Relaxed structures: P4/nmm LaOF(101) on F-43m InP(111)A

2 cells of LaOF(101) on 4 of InP(111)A, with [1-1-1] along [10-1]; the film is strained by +2.5% and +1.9% in the plane and −2.0% along its normal. The learned potential PET-MAD placed the film on the substrate, for up to three pairs of terminations. DFT then relaxed up to 6 Å on each side of the interface, with the rest of the substrate held and the rest of the film rigid, and the same atoms of each slab alone.

The interface (24 F, 28 In, 24 La, 24 O and 28 P atoms), relaxed in r2SCAN+rVV10:
128
Lattice="8.3241 0 0 4.162 7.2089 0 0 0 56" pbc="T T F"
In 2.091 1.188 7.005
P 10.403 6.006 8.084
P 4.054 2.339 8.3
P 8.445 2.329 8.292
P 6.247 6.134 8.304
In 6.249 3.601 8.816
In 10.407 3.769 9.227
In 8.472 7.128 9.231
In 12.339 7.119 9.227
P 6.243 3.603 11.511
P 2.084 3.61 11.757
P 4.159 7.205 11.755
P 8.328 7.207 11.757
In 2.081 1.202 12.525
In 6.243 1.202 12.525
In 4.162 4.806 12.525
In 8.324 4.806 12.525
P 2.081 1.202 15.073
P 6.243 1.202 15.073
P 4.162 4.806 15.073
P 8.324 4.806 15.073
In 4.162 2.403 15.923
In 8.324 2.403 15.923
In 6.243 6.007 15.923
In 10.405 6.007 15.923
P 4.162 2.403 18.472
P 8.324 2.403 18.472
P 6.243 6.007 18.472
P 10.405 6.007 18.472
In 0 0 19.321
In 4.162 0 19.321
In 2.081 3.604 19.321
In 6.243 3.604 19.321
P 0 0 21.87
P 4.162 0 21.87
P 2.081 3.604 21.87
P 6.243 3.604 21.87
In 2.081 1.202 22.72
In 6.243 1.202 22.72
In 4.162 4.806 22.72
In 8.324 4.806 22.72
P 2.072 1.194 25.256
P 6.257 1.203 25.262
P 4.17 4.821 25.256
P 8.346 4.807 25.301
In 4.16 2.405 26.034
In 8.326 2.382 26.165
In 6.241 6.011 26.15
In 10.438 6.029 26.171
P 4.14 2.411 28.608
P 8.317 2.124 28.73
P 5.989 6.15 28.691
P 10.684 6.174 28.737
In 10.254 3.706 28.904
In 6.356 3.686 29.017
In 8.321 7.059 29.015
O 4.115 0.02 31.206
F 2.106 3.595 31.243
O 6.203 3.641 31.209
F 4.233 7.173 31.751
La 4.307 2.321 31.886
La 6.368 5.939 31.874
La 8.158 2.467 32.042
La 10.271 6.125 32.043
O 8.31 4.818 32.739
O 6.172 1.246 32.753
F 2.156 1.282 32.797
F 4.132 4.707 32.798
F 4.152 2.411 34.416
O 8.276 2.425 34.39
F 6.216 6.026 34.369
O 10.364 6.043 34.39
La 6.359 1.138 35.113
La 8.445 4.74 35.089
La 1.884 1.318 35.298
La 3.964 4.92 35.298
F 4.108 0.034 35.999
O 8.29 0.023 35.999
F 6.189 3.638 35.999
O 10.371 3.627 35.999
O 2.01 1.245 37.665
F 6.191 1.235 37.665
O 4.091 4.849 37.665
F 8.272 4.84 37.665
La 2.174 3.543 38.366
La 4.255 7.147 38.366
La 3.937 0.143 38.553
La 6.018 3.747 38.553
O 4.1 2.442 39.256
F 8.243 2.453 39.256
O 6.181 6.046 39.256
F 10.324 6.057 39.256
F 8.244 0.05 40.923
O 4.064 0.059 40.922
O 6.145 3.664 40.922
F 10.325 3.654 40.923
La 4.228 2.357 41.624
La 6.309 5.961 41.624
La 8.072 2.561 41.811
La 10.153 6.166 41.811
F 1.972 1.267 42.514
O 6.154 1.256 42.514
F 4.053 4.872 42.514
O 8.235 4.861 42.514
F 4.055 2.469 44.18
O 8.198 2.478 44.18
F 6.136 6.073 44.18
O 10.279 6.083 44.18
La 6.287 1.181 44.889
La 8.368 4.786 44.889
La 1.798 1.367 45.072
La 3.879 4.971 45.072
F 4.017 0.087 45.811
O 8.216 0.068 45.79
F 6.098 3.691 45.811
O 10.296 3.672 45.79
O 1.953 1.281 47.403
F 6.096 1.296 47.38
O 4.034 4.886 47.403
F 8.177 4.9 47.38
La 2.102 3.599 48.142
La 4.183 7.203 48.142
La 3.806 0.207 48.321
La 5.887 3.812 48.321
O 4.01 2.499 48.958
F 8.178 2.492 48.985
O 6.091 6.103 48.958
F 10.259 6.097 48.985

The strained slab of P4/nmm LaOF(101) alone (24 F, 24 La and 24 O atoms), relaxed in r2SCAN+rVV10:
72
Lattice="8.3241 0 0 4.162 7.2089 0 0 0 32" pbc="T T F"
O 4.125 0.022 7.154
F 2.129 3.578 7.157
O 6.206 3.626 7.154
F 4.209 7.182 7.157
La 4.338 2.302 7.789
La 6.419 5.906 7.789
La 8.145 2.507 7.96
La 10.226 6.112 7.96
F 2.064 1.212 8.713
O 6.233 1.208 8.674
F 4.145 4.816 8.713
O 8.314 4.812 8.674
F 4.148 2.412 10.277
O 8.272 2.434 10.302
F 6.229 6.016 10.277
O 10.353 6.038 10.302
La 6.362 1.134 11.021
La 8.443 4.739 11.021
La 1.881 1.316 11.2
La 3.962 4.921 11.2
F 4.109 0.032 11.909
O 8.29 0.021 11.909
F 6.19 3.636 11.909
O 10.371 3.625 11.909
O 2.011 1.243 13.575
F 6.191 1.233 13.575
O 4.092 4.847 13.575
F 8.272 4.838 13.575
La 2.175 3.54 14.277
La 4.256 7.145 14.277
La 3.937 0.14 14.464
La 6.018 3.745 14.464
O 4.101 2.439 15.167
F 8.243 2.45 15.167
O 6.182 6.044 15.167
F 10.324 6.055 15.167
F 8.245 0.048 16.833
O 4.064 0.057 16.833
O 6.145 3.662 16.833
F 10.326 3.652 16.833
La 4.228 2.355 17.534
La 6.309 5.959 17.534
La 8.072 2.559 17.721
La 10.153 6.164 17.721
F 1.973 1.265 18.424
O 6.154 1.254 18.424
F 4.054 4.869 18.424
O 8.235 4.858 18.424
F 4.055 2.466 20.09
O 8.199 2.476 20.09
F 6.136 6.071 20.09
O 10.28 6.08 20.09
La 6.287 1.179 20.799
La 8.368 4.784 20.799
La 1.798 1.365 20.982
La 3.879 4.969 20.982
F 4.018 0.085 21.721
O 8.216 0.065 21.701
F 6.099 3.689 21.721
O 10.297 3.67 21.701
O 1.953 1.279 23.314
F 6.096 1.294 23.291
O 4.034 4.883 23.314
F 8.177 4.898 23.291
La 2.102 3.597 24.053
La 4.183 7.201 24.053
La 3.806 0.205 24.231
La 5.887 3.81 24.231
O 4.011 2.497 24.869
F 8.179 2.49 24.896
O 6.092 6.101 24.869
F 10.26 6.094 24.896

The interface (24 F, 28 In, 24 La, 24 O and 28 P atoms), relaxed in r2SCAN+rVV10:
128
Lattice="8.3241 0 0 4.162 7.2089 0 0 0 56" pbc="T T F"
P 4.209 2.432 6.656
P 8.28 2.431 6.653
P 6.242 5.951 6.652
In 3.786 0.215 7.746
In 6.245 3.604 7.729
In 0.385 0.223 7.754
In 2.081 3.165 7.752
P 6.245 3.603 10.29
P 10.407 3.626 10.263
P 8.344 7.197 10.262
P 12.468 7.197 10.264
In 2.082 1.201 11.129
In 6.243 1.217 11.114
In 4.178 4.798 11.113
In 8.311 4.798 11.113
P 2.081 1.202 13.669
P 6.243 1.202 13.669
P 4.162 4.806 13.669
P 8.324 4.806 13.669
In 4.162 2.403 14.519
In 8.324 2.403 14.519
In 6.243 6.007 14.519
In 10.405 6.007 14.519
P 4.162 2.403 17.068
P 8.324 2.403 17.068
P 6.243 6.007 17.068
P 10.405 6.007 17.068
In 0 0 17.917
In 4.162 0 17.917
In 2.081 3.604 17.917
In 6.243 3.604 17.917
P 0 0 20.466
P 4.162 0 20.466
P 2.081 3.604 20.466
P 6.243 3.604 20.466
In 2.081 1.202 21.315
In 6.243 1.202 21.315
In 4.162 4.806 21.315
In 8.324 4.806 21.315
P 2.081 1.202 23.864
P 6.243 1.202 23.864
P 4.162 4.806 23.864
P 8.324 4.806 23.864
In 8.314 2.408 24.635
In 4.168 2.412 24.723
In 6.237 5.996 24.73
In 10.423 5.996 24.808
P 8.008 2.6 27.096
P 4.239 2.471 27.285
P 6.205 5.935 27.296
P 10.533 5.944 27.51
In 8.34 7.2 27.56
In 0.172 0.29 27.997
In 1.943 3.316 27.983
In 6.192 3.649 28.792
P 9.273 1.87 30.013
O 1.945 1.295 31.241
O 3.813 5.027 31.596
F 5.986 1.297 31.784
F 8.129 5.01 31.78
La 8.145 0.038 32.191
La 10.299 3.768 32.19
La 5.783 3.889 32.286
La 3.799 0.228 32.4
F 8.23 2.477 33.145
O 3.814 2.573 33.054
F 10.148 6.173 33.132
O 5.939 6.25 33.055
F 8.019 0.149 34.704
O 3.859 0.194 34.705
O 5.942 3.797 34.664
F 10.14 3.822 34.703
La 4.02 2.516 35.403
La 6.091 6.103 35.404
La 7.865 2.685 35.599
La 9.95 6.287 35.631
F 1.763 1.404 36.311
O 5.945 1.393 36.311
F 3.844 5.008 36.311
O 8.026 4.997 36.311
F 3.845 2.605 37.978
O 7.989 2.615 37.977
F 5.927 6.21 37.978
O 10.07 6.219 37.977
La 6.072 1.308 38.679
La 8.153 4.912 38.679
La 1.592 1.512 38.866
La 3.673 5.117 38.866
F 3.817 0.218 39.569
O 7.998 0.207 39.569
F 5.898 3.822 39.569
O 10.079 3.811 39.569
O 1.718 1.429 41.235
F 5.899 1.419 41.235
O 3.8 5.034 41.235
F 7.98 5.024 41.235
La 8.126 0.122 41.936
La 10.207 3.727 41.936
La 3.645 0.327 42.123
La 5.726 3.931 42.123
O 3.809 2.626 42.826
F 7.951 2.637 42.826
O 5.89 6.23 42.826
F 10.032 6.241 42.826
O 3.772 0.243 44.492
F 7.953 0.234 44.493
O 5.853 3.848 44.492
F 10.034 3.838 44.493
La 3.941 2.551 45.201
La 6.022 6.155 45.201
La 7.777 2.736 45.384
La 9.858 6.341 45.384
O 5.87 1.437 46.103
F 1.672 1.456 46.123
O 7.951 5.042 46.103
F 3.753 5.061 46.123
F 3.751 2.665 47.693
O 7.932 2.651 47.716
F 5.832 6.27 47.693
O 10.013 6.255 47.716
La 6 1.364 48.455
La 8.081 4.969 48.455
La 1.461 1.577 48.633
La 3.542 5.182 48.633
F 3.752 0.257 49.298
O 7.908 0.264 49.271
F 5.833 3.862 49.298
O 9.989 3.869 49.271
